Relaxed structures from a DFT study of these cases:
- 3-hexyne adsorbed on wurtzite CoO(0001) with 5.7 bridging OH per nm² (a model of cobalt's native oxide)
- the reaction O-H* + hexyne → O-(hexyne·H)* (hexyne = 3-hexyne) on wurtzite CoO(0001) with 5.7 bridging OH per nm² (a model of cobalt's native oxide)

They can include metastable forms and reference structures, such as a clean host or a free molecule. Learned potentials proposed many of the starting structures, and made any amorphous part.

A slab (C6Co48H26O56), relaxed in r2SCAN+rVV10 with the first 40 atoms held:
136
Lattice="12.7368 0 0 -6.3684 11.0304 0 0 0 30" pbc="T T F"
H 1.754 0.906 6
H 8.122 0.905 6.001
H 0.161 3.662 6
H 6.529 3.664 6.001
H -1.429 6.42 6.001
H 4.937 6.42 6
H -3.023 9.176 6.001
H 3.343 9.178 6.001
O 1.616 0.842 6.953
O 7.983 0.842 6.953
O 4.662 0.851 7.036
O 11.029 0.853 7.035
O 0.023 3.598 6.952
O 3.07 3.609 7.035
O 6.391 3.6 6.953
O 9.437 3.61 7.036
O -1.568 6.356 6.953
O 1.477 6.366 7.036
O 4.799 6.357 6.953
O 7.845 6.368 7.035
O -3.161 9.113 6.953
O -0.115 9.124 7.035
O 3.206 9.114 6.953
O 6.253 9.126 7.036
Co -0.131 1.685 7.573
Co 6.238 1.686 7.574
Co -1.722 4.443 7.574
Co 4.645 4.444 7.574
Co -3.314 7.199 7.574
Co 3.053 7.201 7.574
Co -4.906 9.958 7.574
Co 1.46 9.959 7.574
Co 3.228 1.888 7.74
Co 9.595 1.89 7.74
Co 1.635 4.645 7.739
Co 8.002 4.647 7.74
Co 0.044 7.403 7.741
Co 6.411 7.405 7.739
Co -1.55 10.16 7.74
Co 4.818 10.162 7.739
O 6.348 1.785 9.506
O -0.058 1.887 9.523
O 4.747 4.529 9.514
O -1.682 4.64 9.519
O -3.279 7.425 9.516
O 3.145 7.377 9.546
O 1.555 10.008 9.534
O -4.824 10.188 9.493
O 3.217 1.802 9.702
O 9.555 1.927 9.692
O 1.646 4.584 9.708
O 7.96 4.641 9.7
O 0.039 7.312 9.702
O 6.339 7.335 9.665
O -1.577 10.044 9.698
O 4.715 10.181 9.699
Co 7.966 0.851 10.031
Co 6.353 3.631 10.136
Co -0.07 3.741 10.132
Co 4.713 6.381 10.125
Co -1.685 6.496 10.127
Co 1.521 0.966 10.203
Co 6.358 9.229 10.196
Co -3.284 9.25 10.238
Co 4.807 0.855 10.344
Co 3.15 9.179 10.307
Co 11.135 1.003 10.377
Co 3.223 3.639 10.387
Co 9.539 3.758 10.425
Co 1.633 6.425 10.4
Co 7.951 6.489 10.372
Co -0.001 9.146 10.42
O 8.105 0.691 11.937
O 6.461 3.452 12.049
O 4.729 6.174 12.031
O -1.764 6.578 12.039
O 1.465 1.012 12.134
O -0.148 3.85 12.051
O 6.365 9.12 12.107
O -3.422 9.374 12.139
O 4.927 0.795 12.308
O 3.273 9.18 12.295
O 11.107 1.095 12.367
O 3.271 3.552 12.386
O 9.482 3.787 12.445
O 1.724 6.392 12.408
O 7.938 6.516 12.358
O -0.01 9.093 12.409
Co 6.601 1.66 12.637
Co 3.195 1.638 12.805
Co 9.4 1.871 12.826
Co 4.939 4.44 12.842
Co -1.634 4.815 12.848
Co 6.204 7.314 12.776
Co -3.235 7.58 12.844
Co 4.897 10.189 12.82
Co 0.009 2.08 12.857
Co 1.573 4.474 12.86
Co 7.784 4.656 12.941
Co -0.053 7.192 12.868
Co 3.394 7.312 12.895
Co 1.622 10.03 12.856
Co -4.974 10.258 13.026
Co -1.77 9.992 13.119
O 3.025 0.144 14.128
O 0.967 3.169 14.249
O 6.29 4.811 14.232
O -0.639 5.861 14.234
O 4.868 7.526 14.243
O 7.976 1.719 14.309
O -2.235 8.441 14.307
O 6.189 10.445 14.305
H 3.222 10.782 14.654
H 1.603 2.759 14.843
H -0.05 5.369 14.817
H 6.136 5.581 14.791
H -1.632 7.84 14.762
H 4.981 8.326 14.772
H 12.495 0.143 14.93
C 7.684 0.576 14.9
H 5.544 0.67 14.855
C 2.184 10.519 14.893
H 3.051 0.1 15.086
H 2.604 8.469 15.298
C 6.346 0.558 15.599
H 0.985 8.946 15.742
C 2.026 9.286 15.749
H 6.339 2.672 16.074
H -0.182 10.63 16.094
C 6.24 1.718 16.592
H 5.274 1.692 17.1
C 2.503 9.489 17.188
H 3.547 9.809 17.204
H 7.024 1.656 17.35
H 1.913 10.261 17.686
H 2.423 8.567 17.768

A slab (C6Co48H26O56), relaxed in r2SCAN+rVV10 with the first 40 atoms held:
136
Lattice="12.7368 0 0 -6.3684 11.0304 0 0 0 30" pbc="T T F"
H 1.754 0.906 6.001
H 8.122 0.905 6.001
H 0.161 3.662 6
H 6.529 3.664 6.001
H -1.429 6.42 6.001
H 4.937 6.42 6.001
H -3.023 9.176 6.001
H 3.343 9.178 6.001
O 1.616 0.842 6.953
O 7.983 0.842 6.953
O 4.662 0.851 7.036
O 11.029 0.853 7.035
O 0.023 3.598 6.952
O 3.07 3.609 7.035
O 6.391 3.6 6.953
O 9.437 3.61 7.036
O -1.568 6.356 6.953
O 1.477 6.366 7.036
O 4.799 6.357 6.953
O 7.845 6.368 7.035
O -3.161 9.113 6.953
O -0.115 9.124 7.035
O 3.206 9.114 6.953
O 6.253 9.126 7.036
Co -0.131 1.685 7.573
Co 6.238 1.686 7.574
Co -1.722 4.443 7.574
Co 4.645 4.444 7.574
Co -3.314 7.199 7.574
Co 3.053 7.201 7.574
Co -4.906 9.958 7.574
Co 1.46 9.959 7.574
Co 3.228 1.888 7.74
Co 9.595 1.89 7.74
Co 1.635 4.645 7.739
Co 8.002 4.647 7.74
Co 0.044 7.403 7.741
Co 6.411 7.405 7.74
Co -1.55 10.16 7.74
Co 4.818 10.162 7.739
O 6.356 1.774 9.514
O -0.085 1.898 9.513
O 4.762 4.532 9.511
O -1.672 4.657 9.514
O 3.172 7.293 9.511
O -3.266 7.416 9.512
O 1.577 10.052 9.514
O -4.859 10.178 9.514
O 3.243 1.788 9.703
O 9.54 1.92 9.703
O 1.657 4.548 9.701
O 7.956 4.681 9.702
O 0.064 7.309 9.703
O 6.361 7.438 9.702
O -1.526 10.063 9.702
O 4.769 10.197 9.701
Co 7.957 0.864 10.145
Co 1.514 0.993 10.15
Co 6.368 3.624 10.126
Co -0.071 3.743 10.138
Co 4.775 6.38 10.126
Co -1.664 6.505 10.132
Co 3.182 9.142 10.129
Co -3.256 9.265 10.13
Co 4.833 0.871 10.388
Co 11.125 1.014 10.4
Co 3.244 3.627 10.389
Co 9.538 3.766 10.396
Co 1.652 6.387 10.385
Co 7.945 6.527 10.393
Co 0.062 9.146 10.394
Co 6.353 9.286 10.393
O 8.052 0.655 12.048
O 6.465 3.421 12.027
O 4.873 6.17 12.026
O -1.751 6.619 12.048
O 3.274 8.932 12.028
O -3.339 9.367 12.046
O 1.423 1.101 12.067
O -0.153 3.848 12.053
O 4.904 0.776 12.384
O 11.08 1.078 12.395
O 3.324 3.532 12.384
O 9.502 3.832 12.395
O 1.724 6.295 12.381
O 7.905 6.589 12.393
O 0.139 9.055 12.393
O 6.314 9.344 12.394
Co 6.57 1.673 12.84
Co 4.993 4.426 12.843
Co -1.624 4.841 12.831
Co 3.398 7.182 12.833
Co -3.224 7.595 12.846
Co -4.81 10.349 12.839
Co 3.176 1.638 12.876
Co 9.366 1.908 12.889
Co -0.049 2.08 12.887
Co 1.597 4.397 12.858
Co 7.786 4.669 12.863
Co -0.001 7.158 12.863
Co 6.186 7.424 12.863
Co -1.593 9.909 12.863
Co 1.813 9.943 12.869
Co 4.596 10.189 12.863
O 2.556 0.336 14.238
O 0.964 3.142 14.242
O -0.645 5.877 14.234
O -2.239 8.629 14.24
O 7.922 2.011 14.254
O 6.365 4.729 14.259
O 4.763 7.463 14.254
O 3.2 10.19 14.269
H 7.752 2.79 14.796
H -0.054 5.385 14.814
H 6.216 5.493 14.828
H -1.655 8.135 14.825
H 4.596 8.223 14.823
H -3.213 10.863 14.799
H 1.514 2.648 14.86
H -1.826 3.368 14.94
H 3.168 10.92 14.898
H 6.258 9.746 15.056
C 11.995 0.51 15.935
C 11.449 1.587 15.905
C 10.856 2.914 15.941
C 6.238 10.226 16.045
H 9.789 2.829 16.174
H -5.448 10.342 16.327
H -0.129 3.924 16.707
H 4.459 9.217 16.78
C -1.192 3.844 16.942
H -1.636 4.839 16.899
C 5.513 9.32 17.045
H 5.968 8.329 17.061
H -1.288 3.457 17.956
H 5.561 9.743 18.049
